Relaxed surfaces of Ag2Al5Ti (Pmma)

Miller indices refer to the conventional cell with roughly a = 4.0 Å, b = 4.0 Å, c = 16.3 Å. A slab's termination, or an adsorbate's site, needn't be the most stable one. Unless it was free, the lattice is the bulk crystal's, which may come from another functional.

A (001) slab (4 Ag, 10 Al and 2 Ti atoms), relaxed in r2SCAN:
16
Lattice="3.9464 0 0 0 3.9604 0 0 0 28.8883" pbc="T T F"
Ag 0 0.99 7.461
Ag 1.973 2.97 7.492
Al 1.973 0.99 9.401
Al 0 2.97 9.396
Ti 0 0.99 11.44
Al 1.973 2.97 11.362
Al 1.973 0.99 13.449
Al 0 2.97 13.392
Al 1.973 2.97 15.44
Al 0 0.99 15.497
Ti 0 2.97 17.448
Al 1.973 0.99 17.527
Al 0 0.99 19.492
Al 1.973 2.97 19.487
Ag 1.973 0.99 21.396
Ag 0 2.97 21.427

A (001) slab with F added as an adsorbate (16 Ag, 40 Al, 1 F and 8 Ti atoms), relaxed in r2SCAN with the first 32 atoms held:
65
Lattice="0 7.9208 0 -7.8928 -3.9604 0 0 0 28.8883" pbc="T T F"
Ag -5.92 -0.99 6.242
Ag -1.973 -0.99 6.242
Ag -3.946 0.99 6.211
Ag 0 0.99 6.211
Ag -5.92 2.97 6.242
Ag -1.973 2.97 6.242
Ag -3.946 4.951 6.211
Ag 0 4.951 6.211
Al -3.946 -0.99 8.146
Al -3.946 2.97 8.146
Al 0 2.97 8.146
Al 0 6.931 8.146
Al -5.92 -2.97 8.151
Al -5.92 0.99 8.151
Al -1.973 0.99 8.151
Al -1.973 4.951 8.151
Al -5.92 -0.99 10.112
Al -1.973 -0.99 10.112
Al -5.92 2.97 10.112
Al -1.973 2.97 10.112
Ti -3.946 0.99 10.19
Ti 0 0.99 10.19
Ti -3.946 4.951 10.19
Ti 0 4.951 10.19
Al -3.946 -0.99 12.142
Al -3.946 2.97 12.142
Al 0 2.97 12.142
Al 0 6.931 12.142
Al -5.92 -2.97 12.199
Al -5.92 0.99 12.199
Al -1.973 0.99 12.199
Al -1.973 4.951 12.199
Al -5.915 -0.99 14.206
Al -1.978 -0.99 14.206
Al -5.915 2.97 14.206
Al -1.978 2.97 14.206
Al -3.944 0.99 14.273
Al 0 0.99 14.256
Al -3.949 4.951 14.273
Al 0 4.951 14.269
Ti 0 2.972 16.21
Ti 0 6.929 16.21
Al -5.921 -2.97 16.304
Ti -3.946 -0.99 16.251
Al -5.928 0.99 16.334
Al -1.972 0.99 16.304
Ti -3.946 2.97 16.251
Al -1.965 4.951 16.334
Al 0 0.99 18.249
Al -5.947 -0.997 18.289
Al -3.937 0.99 18.292
Al -5.947 2.977 18.289
Al -1.945 2.963 18.289
Al -3.956 4.951 18.292
Al 0 4.951 18.315
Al -1.945 6.938 18.289
Ag -3.946 -0.99 20.208
Ag -5.885 0.99 20.187
Ag -1.983 0.99 20.204
Ag -3.946 2.97 20.208
Ag -5.91 4.951 20.204
Ag -2.007 4.951 20.187
Ag 0 3.031 20.29
Ag 0 6.87 20.29
F 0 0.99 21.654

A (001) slab with F added as an adsorbate (16 Ag, 40 Al, 1 F and 8 Ti atoms), relaxed in r2SCAN with the first 32 atoms held:
65
Lattice="0 7.9208 0 -7.8928 -3.9604 0 0 0 28.8883" pbc="T T F"
Ag -5.92 -0.99 6.242
Ag -1.973 -0.99 6.242
Ag -3.946 0.99 6.211
Ag 0 0.99 6.211
Ag -5.92 2.97 6.242
Ag -1.973 2.97 6.242
Ag -3.946 4.951 6.211
Ag 0 4.951 6.211
Al -3.946 -0.99 8.146
Al -3.946 2.97 8.146
Al 0 2.97 8.146
Al 0 6.931 8.146
Al -5.92 -2.97 8.151
Al -5.92 0.99 8.151
Al -1.973 0.99 8.151
Al -1.973 4.951 8.151
Al -5.92 -0.99 10.112
Al -1.973 -0.99 10.112
Al -5.92 2.97 10.112
Al -1.973 2.97 10.112
Ti -3.946 0.99 10.19
Ti 0 0.99 10.19
Ti -3.946 4.951 10.19
Ti 0 4.951 10.19
Al -3.946 -0.99 12.142
Al -3.946 2.97 12.142
Al 0 2.97 12.142
Al 0 6.931 12.142
Al -5.92 -2.97 12.199
Al -5.92 0.99 12.199
Al -1.973 0.99 12.199
Al -1.973 4.951 12.199
Al -5.918 -0.988 14.196
Al -1.974 -0.988 14.197
Al -5.918 2.972 14.201
Al -1.978 2.972 14.198
Al -3.946 0.995 14.264
Al -0.001 0.991 14.253
Al -3.95 4.95 14.262
Al -0.003 4.956 14.262
Ti -3.938 -0.989 16.211
Ti -3.952 2.976 16.237
Ti -0.006 2.97 16.194
Ti -0.001 6.931 16.212
Al -5.923 -2.965 16.288
Al -5.926 0.986 16.309
Al -1.968 0.997 16.304
Al -1.969 4.945 16.314
Al -1.965 6.931 18.245
Al -7.889 -2.955 18.267
Al -5.94 -0.996 18.26
Al -3.949 0.99 18.253
Al -5.929 2.995 18.267
Al -1.941 2.971 18.284
Al 0 4.916 18.285
Al -3.964 4.96 18.276
Ag -5.91 1.017 20.144
Ag -1.97 0.974 20.149
Ag -3.96 -0.964 20.165
Ag -3.917 2.951 20.197
Ag -5.888 4.916 20.193
Ag -2.019 4.991 20.168
Ag -0.005 6.916 20.168
Ag -0.072 3.057 20.327
F -6.891 -2.039 21.897

A (001) slab with F added as an adsorbate (16 Ag, 40 Al, 1 F and 8 Ti atoms), relaxed in r2SCAN with the first 32 atoms held:
65
Lattice="0 7.9208 0 -7.8928 -3.9604 0 0 0 28.8883" pbc="T T F"
Ag -5.92 -0.99 6.242
Ag -1.973 -0.99 6.242
Ag -3.946 0.99 6.211
Ag 0 0.99 6.211
Ag -5.92 2.97 6.242
Ag -1.973 2.97 6.242
Ag -3.946 4.951 6.211
Ag 0 4.951 6.211
Al -3.946 -0.99 8.146
Al -3.946 2.97 8.146
Al 0 2.97 8.146
Al 0 6.931 8.146
Al -5.92 -2.97 8.151
Al -5.92 0.99 8.151
Al -1.973 0.99 8.151
Al -1.973 4.951 8.151
Al -5.92 -0.99 10.112
Al -1.973 -0.99 10.112
Al -5.92 2.97 10.112
Al -1.973 2.97 10.112
Ti -3.946 0.99 10.19
Ti 0 0.99 10.19
Ti -3.946 4.951 10.19
Ti 0 4.951 10.19
Al -3.946 -0.99 12.142
Al -3.946 2.97 12.142
Al 0 2.97 12.142
Al 0 6.931 12.142
Al -5.92 -2.97 12.199
Al -5.92 0.99 12.199
Al -1.973 0.99 12.199
Al -1.973 4.951 12.199
Al -5.92 -0.99 14.208
Al -1.973 -0.99 14.206
Al -5.92 2.97 14.208
Al -1.973 2.97 14.206
Al -7.891 -2.97 14.266
Al -3.944 0.99 14.273
Al -3.948 4.951 14.266
Al -0.003 4.951 14.273
Ti -3.942 -0.994 16.229
Ti -3.942 2.974 16.229
Ti -0.004 2.967 16.229
Ti -0.004 6.934 16.229
Al -5.92 -2.97 16.3
Al -5.92 0.99 16.335
Al -1.974 0.99 16.332
Al -1.972 4.951 16.332
Al -7.883 -2.97 18.3
Al -5.92 -1.009 18.292
Al -1.973 -0.99 18.289
Al -7.889 0.99 18.292
Al -3.951 0.99 18.292
Al -5.92 2.989 18.292
Al -1.973 2.97 18.289
Al -3.956 4.951 18.3
Ag -5.92 -2.97 20.211
Ag -3.944 -0.987 20.247
Ag -5.92 0.99 20.174
Ag -1.978 0.99 20.188
Ag -3.944 2.967 20.247
Ag -0.002 2.974 20.247
Ag -1.968 4.951 20.188
Ag -0.002 6.927 20.247
F -5.92 -2.97 22.269
